Relaxed point defects in Hg3As2Se6 (I-43m)

Each is one defect in a periodic cell, named by the atoms that it adds and removes. Nearby atoms may have rearranged, and its site needn't be the most stable one. Unless it was free, the lattice is the bulk crystal's, which may come from another functional.

Se in place of one As atom (As23Hg36Se73, charge +1), relaxed in r2SCAN+rVV10:
132
Lattice="-10.974 0 10.974 -10.974 0 -10.974 -5.487 -16.4609 -5.487" pbc="T T T"
As -13.654 -8.25 -13.652
Se -17.642 -15.272 -12.811
Se -12.157 -3.655 -12.154
Se -12.121 -14.617 -12.112
Se -14.596 -12.109 -12.108
Hg -16.522 -13.74 -10.953
Hg -13.729 -5.482 -10.964
Se -9.813 -14.654 -9.811
Se -20.768 -14.614 -9.789
Se -18.298 -12.138 -9.78
Se -14.658 -9.816 -9.822
Se -12.153 -7.331 -9.801
Se -9.788 -3.644 -9.787
Se -15.258 -15.24 -9.141
Se -15.279 -4.3 -9.125
As -13.656 -13.654 -8.251
As -8.259 -8.264 -8.26
As -13.678 -2.704 -8.271
As -19.171 -13.753 -8.198
As -8.215 -13.757 -8.214
Hg -16.465 -10.963 -8.195
As -13.743 -8.225 -8.223
Hg -10.976 -5.492 -8.224
As -8.194 -2.781 -8.193
Se -9.795 -12.162 -7.331
Se -20.755 -12.142 -7.324
Se -12.152 -9.802 -7.332
Se -9.791 -1.179 -7.329
Se -23.777 -15.266 -6.662
Se -12.816 -15.272 -6.667
Se -15.271 -12.813 -6.665
Se -17.64 -9.112 -6.664
Se -6.664 -9.136 -6.662
Se -9.129 -6.668 -6.667
Se -12.812 -4.3 -6.674
Se -15.277 -1.838 -6.676
Hg -21.917 -13.741 -5.53
Hg -10.977 -13.716 -5.477
Hg -19.176 -10.965 -5.487
Hg -13.724 -10.961 -5.477
Hg -8.246 -10.964 -5.493
Hg -10.979 -8.221 -5.493
Hg -10.989 -2.754 -5.472
Hg -13.738 -0.011 -5.478
Hg -8.286 -0.069 -5.443
Se -20.113 -15.25 -4.274
Se -9.123 -15.277 -4.306
Se -17.636 -12.809 -4.296
Se -6.662 -12.811 -4.299
Se -15.281 -9.127 -4.301
Se -4.275 -9.143 -4.269
Se -12.813 -6.671 -4.302
Se -20.096 -4.306 -4.303
Se -9.131 -4.302 -4.306
Se -17.647 -1.832 -4.301
Se -6.657 -1.831 -4.297
Se -20.792 -9.808 -3.683
Se -12.157 -12.156 -3.649
Se -23.079 -12.108 -3.623
Se -9.792 -9.788 -3.649
Se -12.151 -1.171 -3.646
As -13.75 -13.752 -2.777
Hg -5.546 -10.947 -2.766
As -19.191 -8.22 -2.77
As -8.199 -8.19 -2.779
As -13.747 -2.765 -2.771
Hg -10.979 -16.457 -2.745
Se -24.632 -13.664 -2.688
As -19.219 -13.657 -2.68
As -8.27 -13.681 -2.711
Hg -16.453 -10.966 -2.735
As -13.68 -8.266 -2.706
Hg -21.938 -5.479 -2.742
Hg -10.981 -5.481 -2.746
As -19.241 -2.705 -2.705
As -8.262 -2.716 -2.702
Hg -16.455 -0.014 -2.746
Hg -5.481 -0.012 -2.705
Se -17.635 -15.274 -1.836
Se -15.279 -6.672 -1.841
Se -4.298 -6.665 -1.843
Se -17.644 -4.3 -1.835
Se -6.666 -4.306 -1.838
Se -12.157 -14.622 -1.183
Se -14.615 -12.156 -1.179
Se -18.306 -9.799 -1.177
Se -7.322 -9.781 -1.168
Se -20.771 -7.334 -1.178
Se -9.789 -7.326 -1.184
Se -12.158 -3.647 -1.182
Se -14.612 -1.169 -1.172
Se -3.634 -1.185 -1.168
Hg -13.728 -16.458 -0.003
Hg -16.452 -13.714 0
Hg -16.462 -8.224 0.003
Hg -5.498 -8.191 0.007
Hg -19.206 -5.489 0.002
Hg -13.733 -5.482 -0.004
Hg -8.248 -5.476 0.005
Hg -16.451 -2.747 -0.012
Hg -5.487 -2.746 0.002
Se -18.3 -12.162 1.185
Se -14.62 -9.793 1.183
Se -12.157 -7.32 1.185
Se -9.795 -3.633 1.183
Se -18.297 -1.176 1.191
Se -7.321 -1.182 1.182
Se -17.641 -6.668 1.842
Se -6.674 -6.651 1.845
Se -15.279 -4.296 1.845
Se -15.27 -15.269 1.854
As -13.674 -13.676 2.708
Hg -16.465 -10.964 2.743
As -8.264 -8.252 2.71
Hg -10.972 -5.479 2.738
As -13.674 -2.713 2.712
Hg -16.429 -0.058 2.718
As -13.749 -8.193 2.773
As -8.193 -2.774 2.779
Se -12.137 -9.782 3.653
Se -9.791 -1.184 3.65
Se -15.265 -12.813 4.316
Se -9.124 -6.649 4.304
Se -12.811 -4.301 4.309
Se -15.268 -1.838 4.321
Hg -13.747 -10.936 5.433
Hg -10.972 -8.186 5.476
Hg -10.967 -2.747 5.495
Hg -13.688 -0.008 5.499
Se -12.814 -6.663 6.681
Se -12.14 -1.184 7.338
As -13.744 -2.776 8.2

As in place of one Hg atom (As25Hg35Se72, charge +1), relaxed in r2SCAN+rVV10:
132
Lattice="-10.974 0 10.974 -10.974 0 -10.974 -5.487 -16.4609 -5.487" pbc="T T T"
As -13.768 -13.935 -13.571
Se -17.673 -15.285 -12.821
Se -12.216 -3.708 -12.179
Se -14.653 -12.252 -12.07
Se -12.207 -14.772 -11.947
Hg -16.421 -8.301 -11.016
Hg -13.809 -5.551 -11.049
Hg -16.559 -13.782 -10.897
Se -20.807 -14.617 -9.798
Se -18.366 -12.136 -9.767
Se -14.621 -9.849 -9.781
Se -12.211 -7.351 -9.841
Se -9.828 -3.621 -9.817
Se -15.305 -4.32 -9.185
Se -15.364 -15.308 -9.05
Hg -10.968 -16.441 -8.266
As -13.728 -13.699 -8.27
Hg -11.027 -5.491 -8.31
As -13.707 -2.736 -8.281
Hg -21.944 -16.455 -8.214
As -19.24 -13.738 -8.179
Hg -16.482 -11 -8.221
As -13.776 -8.215 -8.21
As -8.271 -8.24 -8.22
As -8.242 -2.795 -8.183
As -8.17 -13.736 -8.125
Se -20.852 -12.175 -7.262
Se -9.799 -12.154 -7.306
Se -12.16 -9.779 -7.326
Se -9.86 -1.239 -7.293
Se -12.82 -15.29 -6.694
Se -17.667 -9.143 -6.67
Se -9.191 -6.622 -6.692
Se -12.86 -4.357 -6.699
Se -15.325 -1.884 -6.687
Se -23.759 -15.275 -6.603
Se -15.289 -12.815 -6.649
Se -6.674 -9.048 -6.572
Hg -11.005 -13.73 -5.491
Hg -19.199 -10.988 -5.487
Hg -13.725 -10.964 -5.488
Hg -8.238 -10.963 -5.486
Hg -11.004 -8.202 -5.487
Hg -11.014 -2.855 -5.462
Hg -13.781 -0.018 -5.521
Hg -21.905 -13.755 -5.359
Hg -8.372 -0.125 -5.379
Se -6.666 -12.877 -4.415
Se -9.175 -15.305 -4.307
Se -17.669 -12.829 -4.296
Se -15.297 -9.12 -4.324
Se -12.823 -6.647 -4.276
Se -20.092 -4.313 -4.319
Se -9.127 -4.339 -4.272
Se -6.665 -1.87 -4.281
Se -17.713 -1.778 -4.283
Se -20.1 -15.329 -4.183
Se -12.161 -12.153 -3.651
Se -20.848 -9.792 -3.715
Se -9.799 -9.771 -3.667
Se -12.197 -1.192 -3.705
Se -23.13 -12.363 -3.402
As -13.778 -13.722 -2.778
As -8.263 -13.691 -2.771
Hg -16.48 -10.957 -2.769
As -24.476 -8.32 -2.776
As -19.235 -8.226 -2.809
As -8.17 -8.196 -2.833
Hg -21.933 -5.48 -2.77
As -13.779 -2.759 -2.786
Hg -11.005 -16.442 -2.695
Hg -5.467 -11.203 -2.741
As -13.732 -8.238 -2.704
Hg -10.972 -5.512 -2.69
As -8.219 -2.766 -2.67
As -19.289 -2.701 -2.701
As -19.227 -13.676 -2.648
Se -4.294 -6.866 -2.014
Se -15.363 -6.63 -1.909
Se -17.591 -15.225 -1.769
Se -17.67 -4.254 -1.809
Se -6.605 -4.345 -1.817
Se -7.262 -9.84 -1.302
Se -12.206 -14.597 -1.16
Se -14.618 -12.097 -1.196
Se -18.364 -9.823 -1.214
Se -9.726 -7.357 -1.178
Se -20.798 -7.332 -1.198
Se -12.17 -3.617 -1.204
Se -14.62 -1.157 -1.172
Se -3.629 -1.16 -1.206
Hg -16.564 -8.181 -0.085
Hg -13.854 -5.372 -0.083
Hg -19.16 -16.452 0.031
Hg -16.419 -13.638 0.047
Hg -19.247 -5.475 -0.01
Hg -8.202 -5.486 0.015
Hg -16.496 -2.668 0.017
Hg -5.482 -2.687 -0.012
Hg -13.805 -16.397 0.051
Se -12.201 -7.185 1.008
Se -14.655 -9.693 1.102
Se -9.752 -3.605 1.144
Se -20.697 -14.588 1.203
Se -7.324 -1.148 1.179
Se -18.237 -12.106 1.301
Se -18.321 -1.147 1.258
Se -17.672 -6.656 1.825
Se -6.616 -6.732 1.792
Se -15.322 -4.257 1.852
Se -15.264 -15.096 2
As -13.793 -8.006 2.61
Hg -10.97 -5.458 2.647
Hg -16.451 -10.74 2.745
As -8.249 -8.285 2.665
As -13.686 -2.698 2.716
As -13.507 -13.639 2.775
As -8.182 -2.745 2.774
Hg -16.475 -0.037 2.868
Se -12.192 -9.584 3.439
Se -9.8 -1.161 3.652
Se -9.113 -6.632 4.206
Se -12.784 -4.322 4.265
Se -14.94 -12.456 4.45
Se -15.226 -1.863 4.38
Hg -10.924 -8.185 5.384
As -13.237 -10.974 5.476
Hg -10.966 -2.762 5.468
Se -14.929 -9.491 6.509
Se -12.783 -6.672 6.609
Se -12.087 -1.186 7.335
As -13.74 -2.747 8.161

One Hg vacancy (As24Hg35Se72, charge -2), relaxed in r2SCAN+rVV10:
131
Lattice="-10.974 0 10.974 -10.974 0 -10.974 -5.487 -16.4609 -5.487" pbc="T T T"
Se -17.641 -15.28 -12.81
Se -14.617 -12.146 -12.151
Se -12.124 -14.625 -12.125
Se -12.166 -3.67 -12.148
Hg -19.217 -16.446 -10.986
Hg -13.696 -16.417 -10.991
Hg -16.432 -13.686 -11.001
Hg -13.79 -5.521 -11.034
Se -20.772 -14.629 -9.788
Se -18.302 -12.178 -9.788
Se -14.633 -9.786 -9.785
Se -12.184 -7.311 -9.796
Se -9.793 -3.638 -9.793
Se -15.296 -15.288 -9.13
Se -15.286 -4.309 -9.131
Hg -10.953 -16.438 -8.253
As -13.701 -13.693 -8.272
As -13.693 -2.715 -8.268
Hg -21.987 -16.436 -8.204
As -19.181 -13.765 -8.182
Hg -16.485 -10.963 -8.236
As -13.764 -8.191 -8.194
Hg -10.98 -5.489 -8.245
As -8.195 -2.778 -8.192
Se -20.785 -12.168 -7.353
Se -9.757 -12.137 -7.303
Se -12.165 -9.787 -7.325
Se -9.79 -1.188 -7.315
Se -12.8 -15.27 -6.674
Se -15.284 -12.808 -6.673
Se -17.672 -9.154 -6.656
Se -9.146 -6.669 -6.682
Se -12.82 -4.307 -6.673
Se -15.283 -1.846 -6.668
Se -23.784 -15.275 -6.65
Hg -10.96 -13.7 -5.496
Hg -19.282 -10.98 -5.486
Hg -13.723 -10.974 -5.483
Hg -8.13 -10.975 -5.485
Hg -10.962 -8.245 -5.479
Hg -10.98 -2.747 -5.489
Hg -22.093 -13.558 -5.423
Se -9.148 -15.276 -4.288
Se -20.15 -15.228 -4.349
Se -6.634 -12.862 -4.319
Se -17.665 -12.8 -4.317
Se -15.286 -9.138 -4.302
Se -12.801 -6.675 -4.299
Se -20.109 -4.304 -4.303
Se -9.138 -4.3 -4.298
Se -17.647 -1.825 -4.313
Se -6.677 -1.831 -4.292
Se -23.239 -12.047 -3.674
Se -9.758 -9.809 -3.672
Se -12.167 -1.182 -3.663
Se -12.162 -12.162 -3.645
Se -20.785 -9.787 -3.622
Hg -5.32 -10.925 -2.93
Hg -21.938 -16.403 -2.756
As -13.763 -13.759 -2.777
As -24.667 -13.688 -2.807
As -24.69 -8.318 -2.78
As -19.18 -8.188 -2.797
As -8.146 -8.229 -2.802
Hg -21.981 -5.514 -2.776
As -13.757 -2.781 -2.789
As -2.782 -2.796 -2.765
Hg -10.986 -16.457 -2.731
As -19.264 -13.682 -2.731
As -8.241 -13.667 -2.713
Hg -16.48 -10.989 -2.737
As -13.703 -8.253 -2.703
Hg -10.955 -5.513 -2.714
As -19.239 -2.698 -2.72
As -8.273 -2.698 -2.702
Se -4.351 -6.681 -1.87
Se -17.645 -15.248 -1.832
Se -15.297 -6.655 -1.848
Se -17.647 -4.289 -1.837
Se -6.685 -4.3 -1.829
Se -7.254 -9.86 -1.273
Se -12.186 -14.641 -1.174
Se -14.629 -12.162 -1.186
Se -18.3 -9.773 -1.19
Se -9.749 -7.363 -1.196
Se -20.764 -7.316 -1.19
Se -12.162 -3.651 -1.2
Se -14.618 -1.181 -1.197
Se -3.653 -1.189 -1.178
Hg -19.201 -16.453 -0.006
Hg -16.481 -13.703 0.048
Hg -16.434 -8.257 0.02
Hg -5.511 -8.245 -0.045
Hg -19.207 -5.49 0
Hg -13.697 -5.525 0.013
Hg -8.233 -5.503 0.017
Hg -16.464 -2.724 -0.001
Hg -5.497 -2.744 0.008
Hg -13.789 -16.44 0.061
Se -12.123 -7.321 1.139
Se -20.722 -14.591 1.196
Se -14.622 -9.799 1.175
Se -9.795 -3.666 1.2
Se -18.302 -1.176 1.195
Se -7.334 -1.185 1.191
Se -18.225 -12.089 1.274
Se -17.641 -6.664 1.832
Se -6.673 -6.704 1.839
Se -15.274 -4.292 1.821
Se -15.322 -15.275 1.867
As -19.214 -8.277 2.716
As -8.294 -8.272 2.73
As -13.676 -2.704 2.697
As -19.12 -13.719 2.802
As -13.717 -13.636 2.782
As -13.689 -8.256 2.798
Hg -10.968 -5.551 2.757
As -8.203 -2.783 2.786
Hg -16.288 -11.02 2.935
Se -9.797 -1.19 3.649
Se -12.261 -9.902 3.658
Se -17.608 -9.085 4.321
Se -9.18 -6.725 4.347
Se -12.817 -4.311 4.284
Se -15.274 -1.826 4.282
Se -15.075 -12.717 4.451
Hg -11.121 -8.403 5.421
Hg -10.986 -2.76 5.481
Se -15.069 -9.241 6.523
Se -12.807 -6.681 6.649
Se -12.166 -1.201 7.326

As in place of one Se atom (As25Hg36Se71, charge -1), relaxed in r2SCAN+rVV10:
132
Lattice="-10.974 0 10.974 -10.974 0 -10.974 -5.487 -16.4609 -5.487" pbc="T T T"
As -13.747 -8.295 -13.725
Se -17.644 -15.296 -12.823
Se -12.166 -3.665 -12.167
Se -12.161 -14.656 -12.136
Se -14.649 -12.163 -12.134
Hg -19.222 -16.457 -10.986
Hg -13.73 -16.451 -10.979
Hg -16.463 -13.719 -10.987
Hg -13.75 -5.501 -10.997
Se -20.766 -14.631 -9.802
Se -9.787 -14.62 -9.788
Se -18.307 -12.176 -9.794
Se -14.624 -9.793 -9.791
Se -12.167 -7.326 -9.801
Se -9.802 -3.643 -9.794
Se -15.301 -15.3 -9.123
Se -15.284 -4.31 -9.139
As -13.702 -13.703 -8.276
As -13.688 -2.716 -8.271
Hg -21.979 -16.433 -8.211
As -19.184 -13.762 -8.187
Hg -16.484 -10.981 -8.246
As -13.757 -8.196 -8.2
Hg -10.985 -5.493 -8.245
As -8.197 -2.783 -8.198
Se -20.799 -12.211 -7.335
Se -9.792 -12.166 -7.33
Se -12.167 -9.796 -7.327
Se -9.796 -1.195 -7.327
Se -12.814 -15.284 -6.676
Se -23.76 -15.248 -6.657
Se -15.286 -12.821 -6.679
Se -17.66 -9.155 -6.672
Se -9.145 -6.671 -6.68
Se -12.82 -4.313 -6.677
Se -15.285 -1.851 -6.679
Hg -10.98 -13.723 -5.488
Hg -19.275 -11.007 -5.525
Hg -13.743 -10.981 -5.491
Hg -8.238 -10.986 -5.486
Hg -10.98 -8.239 -5.497
Hg -10.977 -2.753 -5.493
Hg -22.046 -13.578 -5.252
Se -20.082 -15.343 -4.35
Se -9.14 -15.285 -4.31
Se -17.667 -12.821 -4.319
Se -6.674 -12.82 -4.306
Se -15.291 -9.14 -4.304
Se -4.371 -9.114 -4.349
Se -12.819 -6.681 -4.307
Se -20.115 -4.311 -4.31
Se -9.137 -4.316 -4.309
Se -6.681 -1.852 -4.299
Se -17.647 -1.834 -4.308
Se -12.164 -12.159 -3.657
Se -20.742 -9.754 -3.658
Se -9.795 -9.79 -3.653
Se -12.167 -1.196 -3.665
As -23.037 -12.07 -3.428
Hg -21.942 -16.43 -2.763
As -13.761 -13.756 -2.786
As -24.699 -13.727 -2.786
Hg -16.492 -11.004 -2.76
Hg -5.462 -10.974 -2.755
As -19.143 -8.166 -2.789
As -8.19 -8.203 -2.781
Hg -21.971 -5.508 -2.767
As -13.757 -2.792 -2.792
Hg -5.494 -0.006 -2.757
Hg -10.981 -16.459 -2.745
As -19.259 -13.748 -2.75
As -8.261 -13.693 -2.709
As -13.695 -8.271 -2.71
Hg -10.979 -5.496 -2.747
As -19.24 -2.71 -2.718
As -8.272 -2.718 -2.709
Se -17.636 -15.297 -1.832
Se -15.288 -6.672 -1.849
Se -4.33 -6.676 -1.841
Se -17.65 -4.306 -1.84
Se -6.684 -4.318 -1.834
Se -12.171 -14.63 -1.189
Se -14.634 -12.162 -1.195
Se -18.296 -9.777 -1.196
Se -7.337 -9.806 -1.191
Se -20.76 -7.324 -1.197
Se -9.797 -7.34 -1.19
Se -12.165 -3.659 -1.194
Se -14.627 -1.194 -1.206
Se -3.651 -1.191 -1.188
Hg -13.749 -16.452 0.024
Hg -16.469 -13.739 0
Hg -16.459 -8.239 0.009
Hg -5.504 -8.247 -0.002
Hg -19.225 -5.483 -0.002
Hg -13.732 -5.499 0.001
Hg -8.253 -5.5 0.006
Hg -5.493 -2.752 -0.012
Hg -16.475 -2.731 -0.007
Se -18.294 -12.154 1.181
Se -14.621 -9.792 1.169
Se -12.164 -7.324 1.173
Se -9.799 -3.651 1.185
Se -18.311 -1.185 1.183
Se -7.327 -1.195 1.181
Se -17.652 -6.665 1.832
Se -6.678 -6.679 1.835
Se -15.284 -4.299 1.831
Se -15.279 -15.265 1.855
As -13.667 -13.663 2.732
As -19.249 -8.264 2.693
As -8.273 -8.275 2.71
Hg -10.984 -5.507 2.741
As -13.69 -2.705 2.709
As -19.157 -13.748 2.775
Hg -16.432 -10.996 2.757
As -13.756 -8.208 2.785
As -8.197 -2.789 2.776
Se -12.206 -9.813 3.647
Se -9.786 -1.193 3.647
Se -15.25 -12.78 4.315
Se -17.664 -9.146 4.28
Se -9.143 -6.68 4.304
Se -12.815 -4.305 4.298
Se -15.291 -1.847 4.297
Hg -11.012 -8.267 5.446
Hg -10.982 -2.748 5.489
Hg -13.74 -0.005 5.477
Hg -13.585 -11.077 5.73
Se -12.83 -6.687 6.662
Se -12.164 -1.185 7.323
As -13.755 -2.786 8.188
